Relaxed point defects in TiO2 (Pbcn)

Each is one defect in a periodic cell, named by the atoms that it adds and removes. Nearby atoms may have rearranged, and its site needn't be the most stable one. Unless it was free, the lattice is the bulk crystal's, which may come from another functional.

One interstitial Ag atom (AgO64Ti32, charge +1), loosely relaxed in r2SCAN:
97
Lattice="9.0909 -5.5133 0 9.0909 5.5133 0 0 -5.5133 9.7874" pbc="T T T"
O 7.872 -3.405 0.384
O 12.414 -3.389 0.384
O 3.499 -0.656 0.429
O 8.035 -0.633 0.412
O 12.608 -0.648 0.41
O 17.166 -0.629 0.397
O 7.878 2.132 0.43
O 12.419 2.11 0.415
Ti 9.1 -4.538 1.228
Ti 6.84 -1.841 1.232
Ti 11.368 -1.81 1.228
Ti 15.95 -1.803 1.196
Ti 4.564 0.981 1.2
Ti 9.088 0.98 1.238
Ti 13.642 0.951 1.232
Ti 2.266 -1.809 1.275
O 14.702 -0.655 2.039
O 5.593 -0.634 2.013
O 10.157 -0.632 2.048
O 10.316 2.129 2.035
O 5.791 -3.411 2.055
O 10.34 -3.404 2.059
O 1.051 -0.632 2.07
O 5.779 2.117 2.05
O 8.057 -4.861 2.844
O 12.607 -4.863 2.82
O 7.931 -2.134 2.782
O 12.414 -2.14 2.841
O 16.955 -2.106 2.844
O 8.038 0.634 2.838
O 12.608 0.603 2.83
O 3.327 -2.13 2.893
Ti 9.137 -0.961 3.628
Ti 13.666 -1 3.612
Ti 4.574 -0.856 3.587
Ti 9.052 -6.43 3.656
Ti 6.816 -3.695 3.671
Ti 11.352 -3.731 3.684
Ti 6.823 1.798 3.655
Ti 11.375 1.76 3.656
O 5.988 -1.981 4.323
O 5.588 -4.864 4.495
O 10.112 -4.863 4.523
O 1.2 -2.116 4.498
O 10.328 -2.132 4.498
O 14.893 -2.124 4.491
O 10.084 0.623 4.456
O 5.576 0.657 4.501
O 8.042 -6.151 5.305
O 12.489 -6.078 5.28
O 3.109 -3.781 5.305
O 7.875 -3.368 5.301
O 12.399 -3.419 5.293
O 16.958 -3.408 5.288
O 12.642 -0.789 5.286
O 8.113 -0.621 5.286
Ag 4.537 -2.382 5.831
Ti 6.855 -7.377 6.107
Ti 11.136 -7.251 6.125
Ti 13.615 -4.554 6.125
Ti 9.058 -4.547 6.147
Ti 11.341 -1.866 6.14
Ti 9.123 0.954 6.095
Ti 4.541 -4.884 6.15
Ti 7.042 -1.759 6.185
O 14.884 -3.43 6.947
O 10.173 -0.625 6.944
O 5.581 -6.273 6.984
O 10.091 -6.104 6.992
O 5.897 -3.591 6.998
O 10.325 -3.408 6.962
O 1.196 -3.35 6.966
O 5.652 -0.637 6.978
O 7.866 -7.636 7.747
O 17.165 -4.875 7.719
O 12.34 -7.578 7.778
O 3.514 -4.888 7.776
O 8.069 -4.887 7.77
O 12.609 -4.868 7.757
O 7.934 -2.113 7.769
O 12.402 -2.135 7.757
Ti 15.924 -3.742 8.543
Ti 9.044 -6.471 8.633
Ti 13.654 -6.437 8.608
Ti 2.305 -3.673 8.555
Ti 6.808 -3.746 8.588
Ti 11.371 -3.726 8.602
Ti 9.179 -0.899 8.599
Ti 4.527 -6.531 8.651
O 5.783 -7.667 9.407
O 10.309 -7.621 9.425
O 5.59 -4.911 9.408
O 10.132 -4.869 9.415
O 14.69 -4.883 9.404
O 1.06 -4.849 9.399
O 5.791 -2.13 9.382
O 10.347 -2.103 9.408

One interstitial Ag atom (AgO64Ti32, charge +3), loosely relaxed in r2SCAN:
97
Lattice="9.0909 -5.5133 0 9.0909 5.5133 0 0 -5.5133 9.7874" pbc="T T T"
O 7.864 -3.386 0.411
O 12.404 -3.378 0.388
O 3.517 -0.622 0.385
O 8.064 -0.627 0.394
O 12.595 -0.639 0.378
O 17.131 -0.627 0.401
O 12.431 2.164 0.412
O 7.885 2.142 0.451
Ti 2.269 -1.759 1.219
Ti 6.813 -1.759 1.194
Ti 11.363 -1.787 1.223
Ti 15.912 -1.762 1.246
Ti 9.138 0.914 1.238
Ti 13.586 0.916 1.203
Ti 4.538 0.965 1.19
Ti 9.091 -4.54 1.254
O 5.749 -3.37 1.988
O 5.593 -0.629 2.043
O 14.663 -0.627 2.045
O 5.766 2.124 2.025
O 10.294 2.165 2.026
O 10.322 -3.377 2.056
O 1.025 -0.618 2.051
O 10.132 -0.637 2.063
O 12.604 -4.861 2.822
O 3.292 -2.091 2.838
O 7.843 -2.117 2.837
O 12.398 -2.102 2.839
O 16.931 -2.116 2.848
O 8.05 0.623 2.834
O 12.516 0.647 2.773
O 8.028 -4.868 2.87
Ti 6.735 -3.642 3.521
Ti 9.074 -6.464 3.628
Ti 11.429 -3.661 3.625
Ti 4.555 -0.956 3.646
Ti 6.793 1.751 3.592
Ti 11.304 1.808 3.586
Ti 9.101 -0.972 3.676
Ti 13.668 -0.93 3.658
O 5.408 -4.782 4.341
O 10.19 -4.874 4.493
O 1.182 -2.088 4.49
O 5.791 -2.116 4.496
O 10.306 -2.127 4.533
O 14.864 -2.107 4.485
O 5.58 0.636 4.49
O 10.125 0.646 4.489
O 3.231 -3.347 5.236
O 12.594 -6.156 5.282
O 7.916 -3.472 5.316
O 16.943 -3.48 5.257
O 12.419 -3.385 5.29
O 8.059 -0.676 5.286
O 12.539 -0.615 5.264
O 8.075 -6.249 5.353
Ti 11.354 -7.321 6.086
Ag 6.816 -4.894 6.114
Ti 4.203 -4.575 6.098
Ti 9.433 -4.577 6.134
Ti 13.584 -4.604 6.09
Ti 15.906 -2.152 6.112
Ti 11.366 -1.807 6.145
Ti 6.818 -1.748 6.114
Ti 9.139 0.909 6.135
O 5.56 -6.249 6.874
O 5.721 -3.469 6.914
O 1.215 -3.387 6.942
O 5.577 -0.675 6.942
O 10.129 -0.642 6.95
O 10.186 -6.128 6.969
O 14.871 -3.481 6.969
O 10.401 -3.348 6.996
O 7.859 -7.622 7.741
O 12.417 -7.64 7.696
O 3.444 -4.876 7.738
O 12.601 -4.87 7.739
O 17.144 -4.879 7.736
O 7.844 -2.115 7.734
O 12.451 -2.091 7.736
O 8.226 -4.786 7.889
Ti 4.562 -6.469 8.601
Ti 13.627 -6.49 8.552
Ti 9.058 -6.45 8.572
Ti 15.931 -3.765 8.63
Ti 2.21 -3.663 8.605
Ti 11.424 -3.707 8.64
Ti 9.079 -0.951 8.587
Ti 6.899 -3.643 8.707
O 5.795 -7.631 9.378
O 10.33 -7.618 9.391
O 1.029 -4.857 9.408
O 5.604 -4.869 9.358
O 14.671 -4.891 9.394
O 5.791 -2.12 9.391
O 10.339 -2.092 9.387
O 10.208 -4.867 9.455

One interstitial Ag atom (AgO64Ti32, charge +2, atomic moments summing to 0.9 μB), loosely relaxed in r2SCAN:
97
Lattice="9.0909 -5.5133 0 9.0909 5.5133 0 0 -5.5133 9.7874" pbc="T T T"
O 7.868 -3.395 0.412
O 12.4 -3.378 0.387
O 3.506 -0.622 0.398
O 8.061 -0.632 0.393
O 12.597 -0.636 0.378
O 17.131 -0.633 0.404
O 7.869 2.132 0.436
O 12.429 2.154 0.407
Ti 2.269 -1.76 1.22
Ti 6.815 -1.769 1.202
Ti 11.362 -1.774 1.222
Ti 15.908 -1.775 1.24
Ti 9.12 0.928 1.229
Ti 13.606 0.93 1.209
Ti 4.532 0.959 1.182
Ti 9.097 -4.547 1.26
O 5.767 -3.38 2.004
O 1.036 -0.62 2.042
O 5.592 -0.634 2.041
O 14.666 -0.632 2.046
O 5.762 2.115 2.027
O 10.298 2.152 2.033
O 10.327 -3.377 2.056
O 10.129 -0.635 2.063
O 12.607 -4.858 2.825
O 3.304 -2.099 2.834
O 7.854 -2.109 2.827
O 12.404 -2.094 2.836
O 16.937 -2.132 2.838
O 8.049 0.625 2.833
O 12.533 0.646 2.78
O 8.039 -4.875 2.873
Ti 9.075 -6.489 3.64
Ti 11.436 -3.654 3.627
Ti 6.774 -3.641 3.561
Ti 4.552 -0.954 3.645
Ti 6.793 1.754 3.6
Ti 11.311 1.806 3.6
Ti 9.102 -0.968 3.684
Ti 13.665 -0.915 3.666
O 5.429 -4.781 4.351
O 10.198 -4.872 4.481
O 1.219 -2.11 4.477
O 5.79 -2.108 4.491
O 10.324 -2.116 4.523
O 14.868 -2.103 4.481
O 5.575 0.637 4.487
O 10.128 0.644 4.491
O 8.138 -6.325 5.305
O 12.594 -6.158 5.281
O 16.934 -3.495 5.264
O 3.244 -3.354 5.252
O 7.943 -3.403 5.277
O 12.425 -3.382 5.29
O 8.056 -0.665 5.287
O 12.55 -0.606 5.273
Ti 11.344 -7.31 6.089
Ag 6.816 -4.951 6.113
Ti 13.596 -4.603 6.094
Ti 4.245 -4.549 6.132
Ti 9.386 -4.542 6.095
Ti 15.909 -2.114 6.113
Ti 6.815 -1.765 6.115
Ti 11.376 -1.798 6.142
Ti 9.128 0.909 6.133
O 5.498 -6.327 6.922
O 1.208 -3.383 6.941
O 5.578 -0.664 6.942
O 10.172 -6.114 6.955
O 14.883 -3.494 6.963
O 5.691 -3.405 6.951
O 10.389 -3.354 6.98
O 10.13 -0.646 6.951
O 7.856 -7.618 7.747
O 12.399 -7.628 7.704
O 3.435 -4.872 7.747
O 12.598 -4.87 7.738
O 17.148 -4.877 7.741
O 7.844 -2.105 7.738
O 12.417 -2.107 7.752
O 8.204 -4.783 7.876
Ti 13.624 -6.486 8.545
Ti 4.562 -6.482 8.59
Ti 9.061 -6.433 8.562
Ti 15.93 -3.761 8.625
Ti 2.203 -3.655 8.601
Ti 11.418 -3.706 8.628
Ti 9.083 -0.951 8.589
Ti 6.863 -3.638 8.666
O 5.787 -7.644 9.389
O 10.323 -7.61 9.391
O 1.026 -4.854 9.405
O 5.596 -4.871 9.357
O 10.193 -4.867 9.445
O 14.674 -4.89 9.394
O 5.78 -2.111 9.401
O 10.328 -2.1 9.392
